Relaxed structures from a DFT study of Ti(N(CH3)2)2(C2H5)Cl adsorbed on Al-terminated γ-TiAl(110)

They can include metastable forms and reference structures, such as a clean host or a free molecule. Learned potentials proposed many of the starting structures, and made any amorphous part.

A slab (Al64C6ClH17N2Ti49), relaxed in rev-vdW-DF2 with the first 64 atoms held:
139
Lattice="13.8647 0 0 -4.3372 13.1689 0 0 0 25" pbc="T T F"
Al 5.795 0.823 6
Al 12.727 0.823 6
Al 3.519 2.469 6
Al 10.452 2.469 6
Al 1.244 4.115 6
Al 8.177 4.115 6
Al -1.031 5.761 6
Al 5.901 5.761 6
Al 3.626 7.407 6
Al 10.559 7.407 6
Al 1.351 9.054 6
Al 8.283 9.054 6
Al -0.924 10.7 6
Al 6.008 10.7 6
Al -3.2 12.346 6
Al 3.733 12.346 6
Ti 3.466 0 7.404
Ti 10.399 0 7.404
Ti 1.191 1.646 7.404
Ti 8.123 1.646 7.404
Ti -1.084 3.292 7.404
Ti 5.848 3.292 7.404
Ti 3.573 4.938 7.404
Ti 10.505 4.938 7.404
Ti 1.298 6.584 7.404
Ti 8.23 6.584 7.404
Ti -0.978 8.23 7.404
Ti 5.955 8.23 7.404
Ti -3.253 9.877 7.404
Ti 3.679 9.877 7.404
Ti 1.404 11.523 7.404
Ti 8.337 11.523 7.404
Al 5.795 0.823 8.808
Al 12.727 0.823 8.808
Al 3.519 2.469 8.808
Al 10.452 2.469 8.808
Al 1.244 4.115 8.808
Al 8.177 4.115 8.808
Al -1.031 5.761 8.808
Al 5.901 5.761 8.808
Al 3.626 7.407 8.808
Al 10.559 7.407 8.808
Al 1.351 9.054 8.808
Al 8.283 9.054 8.808
Al -0.924 10.7 8.808
Al 6.008 10.7 8.808
Al -3.2 12.346 8.808
Al 3.733 12.346 8.808
Ti 3.466 0 10.212
Ti 10.399 0 10.212
Ti 1.191 1.646 10.212
Ti 8.123 1.646 10.212
Ti -1.084 3.292 10.212
Ti 5.848 3.292 10.212
Ti 3.573 4.938 10.212
Ti 10.505 4.938 10.212
Ti 1.298 6.584 10.212
Ti 8.23 6.584 10.212
Ti -0.978 8.23 10.212
Ti 5.955 8.23 10.212
Ti -3.253 9.877 10.212
Ti 3.679 9.877 10.212
Ti 1.404 11.523 10.212
Ti 8.337 11.523 10.212
Al 5.807 0.82 11.627
Al 12.735 0.838 11.643
Al 3.522 2.464 11.602
Al 10.469 2.472 11.635
Al 1.229 4.111 11.64
Al 8.177 4.122 11.608
Al -1.033 5.743 11.634
Al 5.888 5.766 11.626
Al 3.617 7.404 11.636
Al 10.552 7.407 11.616
Al 1.346 9.047 11.639
Al 8.276 9.069 11.632
Al -0.919 10.684 11.632
Al 6.012 10.706 11.639
Al -3.196 12.345 11.621
Al 3.741 12.349 11.633
Ti 1.199 1.65 13.032
Ti 8.162 1.67 13.047
Ti 5.853 3.298 13.014
Ti 10.506 4.929 13.028
Ti 8.215 6.603 13.026
Ti 10.608 9.87 13.03
Ti -0.855 13.151 13.029
Ti 10.412 0.004 13.056
Ti 3.534 4.917 13.056
Ti 1.285 6.578 13.065
Ti -0.994 8.17 13.071
Ti 5.934 8.233 13.056
Ti 3.677 9.875 13.064
Ti 1.419 11.52 13.055
Ti 8.35 11.581 13.082
Ti -1.08 3.285 13.157
Al 5.82 0.829 14.344
Al 3.566 2.446 14.282
Al 8.148 4.146 14.305
Al 5.88 5.759 14.347
Al 10.524 7.412 14.334
Al -0.919 10.674 14.35
Al -3.168 12.329 14.334
Al 3.605 7.386 14.378
Al 1.338 9.039 14.375
Al 8.272 9.075 14.352
Al 6.014 10.713 14.375
Al 3.751 12.367 14.368
Al 12.776 0.842 14.514
Al 10.427 2.505 14.53
Al -1.061 5.758 14.496
Al 1.264 4.101 14.554
Ti 12.79 3.177 16.008
H 1.959 1.812 16.424
H 10.633 0.458 16.544
N 10.588 2.598 16.474
N 1.126 3.779 16.48
H 0.389 0.81 16.745
H 9.879 4.606 16.663
Cl -1.568 5.439 16.839
H 0.969 5.889 16.823
H 12.592 0.246 16.881
H 9.064 1.185 16.912
C 13.218 1.151 16.853
H 3.092 3.092 16.926
C 10.156 1.308 17.049
C 2.039 2.746 16.994
H 8.713 3.342 17.155
C 9.783 3.632 17.155
C 1.416 4.997 17.275
H 2.509 5.156 17.32
H 10.353 1.254 18.134
H 1.851 2.534 18.062
H -0.934 3.042 18.079
C 13.046 1.923 18.171
H 10.096 3.747 18.21
H 1.038 4.902 18.309
H 12.162 1.606 18.732
H 0.063 1.817 18.816

A slab (Al64C6ClH17N2Ti49), relaxed in rev-vdW-DF2 with the first 64 atoms held:
139
Lattice="13.8647 0 0 -4.3372 13.1689 0 0 0 25" pbc="T T F"
Al 5.795 0.823 6
Al 12.727 0.823 6
Al 3.519 2.469 6
Al 10.452 2.469 6
Al 1.244 4.115 6
Al 8.177 4.115 6
Al -1.031 5.761 6
Al 5.901 5.761 6
Al 3.626 7.407 6
Al 10.559 7.407 6
Al 1.351 9.054 6
Al 8.283 9.054 6
Al -0.924 10.7 6
Al 6.008 10.7 6
Al -3.2 12.346 6
Al 3.733 12.346 6
Ti 3.466 0 7.404
Ti 10.399 0 7.404
Ti 1.191 1.646 7.404
Ti 8.123 1.646 7.404
Ti -1.084 3.292 7.404
Ti 5.848 3.292 7.404
Ti 3.573 4.938 7.404
Ti 10.505 4.938 7.404
Ti 1.298 6.584 7.404
Ti 8.23 6.584 7.404
Ti -0.978 8.23 7.404
Ti 5.955 8.23 7.404
Ti -3.253 9.877 7.404
Ti 3.679 9.877 7.404
Ti 1.404 11.523 7.404
Ti 8.337 11.523 7.404
Al 5.795 0.823 8.808
Al 12.727 0.823 8.808
Al 3.519 2.469 8.808
Al 10.452 2.469 8.808
Al 1.244 4.115 8.808
Al 8.177 4.115 8.808
Al -1.031 5.761 8.808
Al 5.901 5.761 8.808
Al 3.626 7.407 8.808
Al 10.559 7.407 8.808
Al 1.351 9.054 8.808
Al 8.283 9.054 8.808
Al -0.924 10.7 8.808
Al 6.008 10.7 8.808
Al -3.2 12.346 8.808
Al 3.733 12.346 8.808
Ti 3.466 0 10.212
Ti 10.399 0 10.212
Ti 1.191 1.646 10.212
Ti 8.123 1.646 10.212
Ti -1.084 3.292 10.212
Ti 5.848 3.292 10.212
Ti 3.573 4.938 10.212
Ti 10.505 4.938 10.212
Ti 1.298 6.584 10.212
Ti 8.23 6.584 10.212
Ti -0.978 8.23 10.212
Ti 5.955 8.23 10.212
Ti -3.253 9.877 10.212
Ti 3.679 9.877 10.212
Ti 1.404 11.523 10.212
Ti 8.337 11.523 10.212
Al 5.801 0.813 11.626
Al 12.727 0.831 11.636
Al 3.524 2.472 11.606
Al 10.457 2.473 11.639
Al 1.246 4.132 11.644
Al 8.192 4.113 11.63
Al -1.014 5.769 11.634
Al 5.903 5.756 11.614
Al 3.614 7.397 11.644
Al 10.558 7.412 11.615
Al 1.352 9.038 11.636
Al 8.269 9.056 11.629
Al -0.931 10.7 11.605
Al 6.003 10.694 11.638
Al 3.732 12.337 11.634
Al -3.209 12.356 11.627
Ti 3.463 -0.001 13.013
Ti 5.868 3.281 13.026
Ti 3.571 4.937 13.044
Ti 8.238 6.587 13.023
Ti -0.971 8.237 13.025
Ti 10.591 9.883 13.026
Ti 1.393 11.483 13.048
Ti 8.131 1.63 13.056
Ti 1.199 1.688 13.056
Ti -1.079 3.302 13.064
Ti 10.555 4.967 13.067
Ti 5.912 8.202 13.064
Ti 3.677 9.863 13.06
Ti 8.325 11.535 13.057
Ti 6.06 13.166 13.066
Ti 1.307 6.589 13.176
Al 5.797 0.799 14.344
Al 3.556 2.437 14.289
Al 8.204 4.116 14.347
Al 5.933 5.729 14.31
Al 10.541 7.434 14.33
Al 8.261 9.052 14.349
Al -0.964 10.727 14.297
Al -3.206 12.366 14.347
Al 12.74 0.846 14.378
Al 10.463 2.482 14.375
Al 5.994 10.681 14.377
Al 3.716 12.319 14.374
Al -1.044 5.787 14.48
Al 1.312 9.09 14.532
Al 1.274 4.089 14.563
Al 3.649 7.387 14.561
Ti 1.399 6.625 15.957
H 3.61 4.056 16.485
N 1.485 4.346 16.497
N 1.176 8.84 16.472
H -0.959 8.937 16.549
H 3.21 9.458 16.616
C 3.56 6.89 16.721
H -0.585 3.842 16.751
H 3.707 5.806 16.759
Cl -0.862 6.387 16.819
H 5.74 7.103 16.769
C 2.725 3.809 17.09
C -0.081 9.301 17.094
H -0.108 10.409 17.108
H 2.675 2.705 17.152
C 0.381 3.697 17.247
H 4.908 8.605 17.158
C 2.266 9.559 17.163
H 2.034 10.639 17.211
H 0.564 2.607 17.299
C 4.855 7.514 17.28
H 2.765 7.121 17.479
H 2.878 4.189 18.118
H -0.158 8.953 18.14
H 2.405 9.197 18.2
H 0.309 4.086 18.277
H 4.96 7.286 18.354

A slab (Al64C6ClH17N2Ti49), relaxed in rev-vdW-DF2 with the first 64 atoms held:
139
Lattice="13.8647 0 0 -4.3372 13.1689 0 0 0 25" pbc="T T F"
Al 5.795 0.823 6
Al 12.727 0.823 6
Al 3.519 2.469 6
Al 10.452 2.469 6
Al 1.244 4.115 6
Al 8.177 4.115 6
Al -1.031 5.761 6
Al 5.901 5.761 6
Al 3.626 7.407 6
Al 10.559 7.407 6
Al 1.351 9.054 6
Al 8.283 9.054 6
Al -0.924 10.7 6
Al 6.008 10.7 6
Al -3.2 12.346 6
Al 3.733 12.346 6
Ti 3.466 0 7.404
Ti 10.399 0 7.404
Ti 1.191 1.646 7.404
Ti 8.123 1.646 7.404
Ti -1.084 3.292 7.404
Ti 5.848 3.292 7.404
Ti 3.573 4.938 7.404
Ti 10.505 4.938 7.404
Ti 1.298 6.584 7.404
Ti 8.23 6.584 7.404
Ti -0.978 8.23 7.404
Ti 5.955 8.23 7.404
Ti -3.253 9.877 7.404
Ti 3.679 9.877 7.404
Ti 1.404 11.523 7.404
Ti 8.337 11.523 7.404
Al 5.795 0.823 8.808
Al 12.727 0.823 8.808
Al 3.519 2.469 8.808
Al 10.452 2.469 8.808
Al 1.244 4.115 8.808
Al 8.177 4.115 8.808
Al -1.031 5.761 8.808
Al 5.901 5.761 8.808
Al 3.626 7.407 8.808
Al 10.559 7.407 8.808
Al 1.351 9.054 8.808
Al 8.283 9.054 8.808
Al -0.924 10.7 8.808
Al 6.008 10.7 8.808
Al -3.2 12.346 8.808
Al 3.733 12.346 8.808
Ti 3.466 0 10.212
Ti 10.399 0 10.212
Ti 1.191 1.646 10.212
Ti 8.123 1.646 10.212
Ti -1.084 3.292 10.212
Ti 5.848 3.292 10.212
Ti 3.573 4.938 10.212
Ti 10.505 4.938 10.212
Ti 1.298 6.584 10.212
Ti 8.23 6.584 10.212
Ti -0.978 8.23 10.212
Ti 5.955 8.23 10.212
Ti -3.253 9.877 10.212
Ti 3.679 9.877 10.212
Ti 1.404 11.523 10.212
Ti 8.337 11.523 10.212
Al 5.793 0.802 11.635
Al 12.713 0.829 11.628
Al 3.516 2.468 11.614
Al 10.446 2.465 11.638
Al 1.238 4.13 11.629
Al 8.176 4.108 11.638
Al 5.91 5.747 11.629
Al -1.026 5.772 11.64
Al 3.632 7.406 11.608
Al 10.571 7.412 11.635
Al 1.356 9.066 11.644
Al 8.296 9.05 11.625
Al -0.911 10.703 11.634
Al 6.006 10.695 11.606
Al 3.714 12.338 11.646
Al -3.204 12.353 11.605
Ti 1.178 1.668 13.026
Ti 3.574 4.929 13.022
Ti 5.976 8.217 13.022
Ti -3.218 9.9 13.046
Ti 3.677 9.87 13.037
Ti 8.332 11.525 13.013
Ti -0.876 13.162 13.024
Ti 8.119 1.64 13.066
Ti 5.84 3.236 13.065
Ti 12.77 3.305 13.058
Ti 10.509 4.939 13.067
Ti 1.315 6.638 13.072
Ti 8.251 6.581 13.053
Ti -0.956 8.244 13.068
Ti 6.015 13.143 13.065
Ti 1.391 11.499 13.18
Al 12.704 0.824 14.345
Al 3.492 2.477 14.328
Al 5.911 5.737 14.345
Al 3.673 7.383 14.301
Al 8.308 9.058 14.343
Al 6.046 10.672 14.292
Al -3.244 12.377 14.293
Al 10.438 2.451 14.379
Al 1.243 4.139 14.352
Al 8.17 4.102 14.376
Al -1.016 5.784 14.381
Al 10.581 7.432 14.37
Al 5.771 0.826 14.478
Al -0.975 10.734 14.534
Al 1.416 9.037 14.6
Al 3.746 12.318 14.554
Ti 1.386 11.421 15.963
H 4.215 9.964 16.381
N -0.83 10.953 16.479
N 3.54 11.975 16.479
H -1.449 13.002 16.509
H -1.024 8.821 16.628
Cl 5.314 0.494 16.826
H 7.867 0.919 16.833
H 3.633 8.124 16.782
C 1.695 9.227 16.805
H 2.184 7.103 16.881
C 4.342 10.858 17.001
H 5.421 11.119 17.005
H -2.688 11.832 17.043
H -2.438 9.736 17.147
C -1.604 12.07 17.062
C 2.616 8.062 17.206
H 0.713 8.973 17.208
C -1.332 9.735 17.154
H 9.348 0.073 17.334
C 3.909 13.164 17.284
H 2.018 10.101 17.433
H 4.067 10.616 18.047
H -1.323 12.241 18.116
H -1.003 9.686 18.209
H 2.735 8.012 18.303
H 3.517 13.091 18.314
